Relaxed point defects in AgInMg2S4 (Cmmm)

Each is one defect in a periodic cell, named by the atoms that it adds and removes. Nearby atoms may have rearranged, and its site needn't be the most stable one. Unless it was free, the lattice is the bulk crystal's, which may come from another functional.

Mg in place of one In atom (Ag6In5Mg13S24, charge +1), loosely relaxed in r2SCAN+rVV10:
48
Lattice="-3.7691 5.3094 7.4714 -3.7691 -5.3094 7.4714 7.5382 0 7.4714" pbc="T T T"
Ag 0.076 0.003 0.116
Ag 0.017 -0.001 3.65
S 1.951 0.048 5.495
Mg -1.898 -2.669 5.642
S 5.605 0.011 5.651
S -1.927 0.077 5.686
Mg -1.999 2.739 5.655
In 3.76 0.017 7.441
Ag 0.032 0.133 7.418
S -3.745 -2.691 7.527
S -0.021 -2.63 7.473
S -0.349 2.997 7.87
S -1.492 4.727 8.976
Mg 1.89 -2.647 9.312
Mg -1.871 -2.498 9.296
S 5.558 0.026 9.348
S 1.903 0.092 9.252
S -1.976 -0.016 9.361
Mg 1.903 2.727 9.406
Mg -2.086 2.403 9.577
S -0.008 -2.771 11.061
S -3.728 -2.714 11.248
S 3.759 -2.552 11.227
In -3.818 -0.051 11.226
Ag 0.038 -0.038 11.18
In 3.767 0.039 11.208
S 3.765 2.619 11.223
In 0.123 5.22 11.178
S 0 2.641 11.334
S -3.834 2.677 11.252
Mg -1.711 -2.611 12.888
S -5.57 0.009 13.031
S -1.938 -0.034 13.002
Mg 1.909 -2.692 13.084
S 1.954 -0.061 13.054
Mg 1.845 2.634 13.131
Mg -1.904 2.685 13.111
Mg -3.569 0.219 14.793
S -0.064 -2.668 14.89
Ag -0.008 0.019 14.894
In 3.745 -0.001 14.929
S 3.654 2.614 14.965
S -0.051 2.703 14.978
Mg 1.856 -2.656 16.821
S -1.879 0.015 16.805
S 1.969 -0.037 16.784
Mg 1.823 2.653 16.821
Ag 0.019 0.045 18.69

Mg in place of one In atom (Ag12In11Mg25S48, charge -1), relaxed in r2SCAN+rVV10:
96
Lattice="7.5382 -10.6189 0 7.5382 10.6189 0 7.5382 0 11.2071" pbc="T T T"
S 7.534 -7.934 0
Ag 3.769 -5.255 0.001
In 7.538 -5.31 0.002
S 7.543 -2.686 0.001
S 3.77 -2.582 0.002
S 11.308 -2.643 0.001
Ag 0.026 -0.001 0.002
Mg 3.77 -0.001 0
Ag 7.512 0 0.001
In 11.308 -0.001 0.002
S 3.768 2.581 0.002
S 11.306 2.641 0.001
S 7.545 2.687 0.002
Ag 3.769 5.253 0
In 7.538 5.309 0.001
S 7.533 7.931 0
Mg 9.444 -8.004 1.847
Mg 5.634 -2.616 1.847
Mg 5.633 2.615 1.846
Mg 9.443 8.002 1.846
S 5.71 -5.298 1.868
S 9.367 -5.323 1.868
Mg 9.421 -2.664 1.867
Mg 13.194 -2.662 1.867
S 1.967 -0.001 1.859
S 5.574 0 1.862
S 9.481 -0.001 1.863
S 13.132 0 1.864
Mg 9.421 2.662 1.867
Mg 13.194 2.662 1.867
S 5.711 5.298 1.867
S 9.365 5.32 1.868
S 11.308 -7.997 3.744
In 7.539 -5.309 3.727
Ag 11.308 -5.314 3.735
S 7.537 -2.69 3.738
S 15.078 -2.691 3.738
S 11.308 -2.625 3.729
In 3.771 0 3.727
Ag 7.514 -0.001 3.713
In 11.306 -0.001 3.732
Ag 15.102 -0.001 3.713
S 11.306 2.625 3.729
S 7.538 2.688 3.737
S 15.079 2.69 3.738
In 7.538 5.308 3.727
Ag 11.307 5.313 3.735
S 11.308 7.996 3.743
S 9.358 -5.31 5.605
S 13.257 -5.31 5.604
Mg 9.42 -2.651 5.603
Mg 13.194 -2.652 5.602
Mg 16.96 -2.651 5.607
Mg 5.656 -2.65 5.606
S 5.597 0 5.621
S 9.481 -0.001 5.588
S 13.132 -0.001 5.589
S 17.021 0 5.62
Mg 5.656 2.65 5.606
Mg 9.421 2.65 5.603
Mg 13.193 2.651 5.602
Mg 16.96 2.65 5.607
S 9.358 5.309 5.604
S 13.257 5.31 5.604
S 11.308 -7.995 7.48
Ag 11.307 -5.307 7.473
In 15.076 -5.311 7.481
S 7.539 -2.69 7.472
S 15.074 -2.691 7.471
S 11.307 -2.624 7.465
Ag 7.563 -0.001 7.497
In 11.305 -0.001 7.484
Ag 15.052 -0.001 7.497
In 18.847 -0.001 7.476
S 11.307 2.622 7.466
S 7.54 2.688 7.472
S 15.075 2.69 7.471
Ag 11.308 5.305 7.473
In 15.077 5.309 7.481
S 11.309 7.993 7.48
Mg 13.194 -7.956 9.343
S 13.249 -5.297 9.342
S 16.904 -5.322 9.341
Mg 16.959 -2.663 9.342
S 9.502 -0.001 9.348
S 13.111 0 9.349
S 17.022 0 9.346
S 20.671 0 9.346
Mg 16.959 2.662 9.342
S 13.25 5.298 9.342
S 16.904 5.321 9.342
Mg 13.193 7.956 9.343
Mg 9.444 -2.616 9.363
Mg 13.171 -2.616 9.363
Mg 9.444 2.615 9.362
Mg 13.172 2.615 9.364
